Relaxed surfaces of Zr2CO (P63mc)

Miller indices refer to the conventional cell with roughly a = 3.2 Å, c = 11.3 Å. A slab's termination, or an adsorbate's site, needn't be the most stable one. Unless it was free, the lattice is the bulk crystal's, which may come from another functional.

A (0001) slab (2 C, 2 O and 4 Zr atoms), relaxed in r2SCAN with the first 4 atoms held:
8
Lattice="3.2494 0 0 -1.6247 2.8141 0 0 0 24.5164" pbc="T T F"
C 0 1.876 10.139
Zr 1.625 0.938 11.485
O 0 1.876 13.032
Zr 0 0 14.456
O 1.625 0.938 7.781
Zr 0 0 8.733
C 1.625 0.938 15.721
Zr 0 1.876 17.002

A (10-10) slab (8 C, 8 O and 16 Zr atoms), relaxed in r2SCAN:
32
Lattice="3.2494 0 0 0 11.0639 0 0 0 27.1944" pbc="T T F"
Zr 1.625 8.077 7.757
C 0 6.712 8.437
O 0 9.619 8.433
Zr 1.625 5.547 9.468
Zr 1.625 10.897 9.486
C 0 1.184 10.15
Zr 0 8.13 10.365
O 0 4.146 10.451
Zr 1.625 2.509 11.081
C 1.625 6.761 11.294
O 1.625 9.651 11.296
Zr 0 0.03 12.177
Zr 0 5.545 12.251
C 1.625 1.284 13.067
O 1.625 4.146 13.166
Zr 1.625 8.12 13.188
Zr 0 2.588 14.006
O 0 9.678 14.029
C 0 6.816 14.128
Zr 1.625 0.013 14.943
Zr 1.625 5.562 15.017
C 0 1.229 15.9
O 0 4.119 15.899
Zr 0 8.041 16.114
O 1.625 9.678 16.744
Zr 1.625 2.598 16.83
C 1.625 6.715 17.045
Zr 0 0.015 17.726
Zr 0 5.365 17.709
C 1.625 1.181 18.758
O 1.625 4.088 18.761
Zr 0 2.546 19.437

A (10-11) slab (8 C, 8 O and 16 Zr atoms), relaxed in r2SCAN with the first 13 atoms held:
32
Lattice="3.2494 0 0 1.6247 11.4161 0 0 0 26.8912" pbc="T T F"
Zr 3.249 9.334 11.487
Zr 1.625 6.223 11.664
C 3.249 4.687 12.241
C 1.625 10.28 12.696
Zr 1.625 3.279 12.851
O 3.249 7.491 12.955
O 3.249 1.667 13.409
Zr 3.249 11.353 13.937
Zr 1.625 8.64 14.215
Zr 3.249 5.529 14.391
C 1.625 3.994 14.969
C 3.249 9.586 15.423
Zr 3.249 2.585 15.578
O 3.249 8.638 7.894
Zr 1.625 9.739 8.812
Zr 3.249 6.796 9.039
C 1.625 5.327 9.403
C 3.249 10.928 9.838
Zr 3.249 3.936 10.168
O 1.625 8.16 10.25
O 1.625 2.34 10.765
Zr 3.249 0.588 11.059
O 1.625 6.801 15.574
O 1.625 0.98 16.109
Zr 1.625 10.689 16.653
Zr 3.249 7.888 16.977
Zr 1.625 4.773 17.107
C 3.249 3.294 17.813
Zr 1.625 1.807 18.154
C 1.625 8.879 18.211
O 3.249 0.296 18.877
Zr 3.249 10.056 19.167

A (10-12) slab (10 C, 10 O and 20 Zr atoms), relaxed in r2SCAN with the first 15 atoms held:
40
Lattice="3.2494 0 0 0 12.4131 0 0 0 27.8657" pbc="T T F"
Zr 1.625 6.786 12.005
C 0 5.161 12.231
Zr 1.625 3.654 12.516
Zr 0 9.86 12.516
O 0 1.959 12.707
Zr 1.625 0.154 12.841
O 0 7.74 13.543
C 1.625 10.517 13.903
Zr 0 5.51 14.513
C 1.625 3.885 14.739
Zr 0 2.378 15.025
Zr 1.625 8.584 15.025
O 1.625 0.683 15.215
Zr 0 11.291 15.349
O 1.625 6.464 16.051
Zr 0 11.929 7.656
C 1.625 0.516 8.746
O 0 10.132 8.699
C 1.625 6.44 9.617
Zr 0 7.972 9.593
Zr 0 4.909 10.041
Zr 1.625 11.006 10.068
Zr 0 1.368 10.153
O 1.625 3.18 10.276
O 1.625 8.956 11.081
C 0 11.823 11.417
C 0 9.211 16.443
Zr 1.625 4.289 16.997
C 0 2.645 17.203
Zr 1.625 1.152 17.492
Zr 0 7.252 17.745
O 0 11.881 17.694
Zr 1.625 10.101 17.851
O 0 5.13 18.312
C 1.625 8.063 19.08
Zr 0 3.049 19.392
C 1.625 1.503 19.824
Zr 0 12.367 19.848
Zr 0 9.053 20.224
O 1.625 10.739 20.237

A (0001) slab (2 C, 2 O and 4 Zr atoms), relaxed in RPBE with the first 4 atoms held:
8
Lattice="3.2744 0 0 -1.6372 2.8357 0 0 0 24.611" pbc="T T F"
O 0 1.89 6.542
Zr 0 0 7.513
C 1.637 0.945 8.93
Zr 0 1.89 10.269
O 1.637 0.945 11.811
Zr 0 0 13.251
C 0 1.89 14.528
Zr 1.637 0.945 15.8

A (0001) slab (2 C, 2 O and 4 Zr atoms), relaxed in RPBE with the first 4 atoms held:
8
Lattice="3.2744 0 0 -1.6372 2.8357 0 0 0 24.611" pbc="T T F"
Zr 1.637 0.945 6.267
C 0 1.89 7.541
Zr 0 0 8.816
O 1.637 0.945 10.269
Zr 0 1.89 11.817
C 1.637 0.945 13.123
Zr 0 0 14.553
O 0 1.89 15.524

A (0001) slab with H added as an adsorbate (8 C, 1 H, 8 O and 16 Zr atoms), relaxed in RPBE with the first 16 atoms held:
33
Lattice="6.5488 0 0 -3.2744 5.6714 0 0 0 24.611" pbc="T T F"
O 0 1.89 6.542
O 3.274 1.89 6.542
O -1.637 4.726 6.542
O 1.637 4.726 6.542
Zr 0 0 7.513
Zr 3.274 0 7.513
Zr -1.637 2.836 7.513
Zr 1.637 2.836 7.513
C 1.637 0.945 8.93
C 4.912 0.945 8.93
C 0 3.781 8.93
C 3.274 3.781 8.93
Zr 0 1.89 10.269
Zr 3.274 1.89 10.269
Zr -1.637 4.726 10.269
Zr 1.637 4.726 10.269
O 1.637 0.945 11.808
O 4.912 0.947 11.805
O -0.001 3.78 11.805
O 3.276 3.78 11.805
Zr -1.637 2.836 13.245
Zr 1.637 2.846 13.245
Zr 0.008 5.667 13.245
Zr 3.266 5.667 13.245
C 0.001 1.89 14.522
C 3.273 1.89 14.522
C -1.637 4.728 14.522
C 1.637 4.726 14.52
Zr 1.637 0.945 15.78
Zr 4.912 0.952 15.796
Zr -0.006 3.778 15.796
Zr 3.279 3.778 15.796
H 4.91 2.837 16.848

A (0001) slab with H added as an adsorbate (8 C, 1 H, 8 O and 16 Zr atoms), relaxed in RPBE with the first 16 atoms held:
33
Lattice="6.5488 0 0 -3.2744 5.6714 0 0 0 24.611" pbc="T T F"
O 0 1.89 6.542
O 3.274 1.89 6.542
O -1.637 4.726 6.542
O 1.637 4.726 6.542
Zr 0 0 7.513
Zr 3.274 0 7.513
Zr -1.637 2.836 7.513
Zr 1.637 2.836 7.513
C 1.637 0.945 8.93
C 4.912 0.945 8.93
C 0 3.781 8.93
C 3.274 3.781 8.93
Zr 0 1.89 10.269
Zr 3.274 1.89 10.269
Zr -1.637 4.726 10.269
Zr 1.637 4.726 10.269
O 1.638 0.945 11.811
O 4.911 0.945 11.812
O 0 3.782 11.811
O 3.274 3.781 11.804
Zr 1.644 2.84 13.245
Zr 4.904 2.84 13.245
Zr 3.274 5.663 13.245
Zr 3.274 0 13.253
C 0 1.89 14.468
C 3.274 1.887 14.535
C -1.634 4.728 14.536
C 1.634 4.728 14.535
Zr 1.607 0.963 15.808
Zr 4.942 0.963 15.808
Zr 0 3.746 15.808
Zr 3.274 3.781 15.793
H -0.002 1.89 17.009
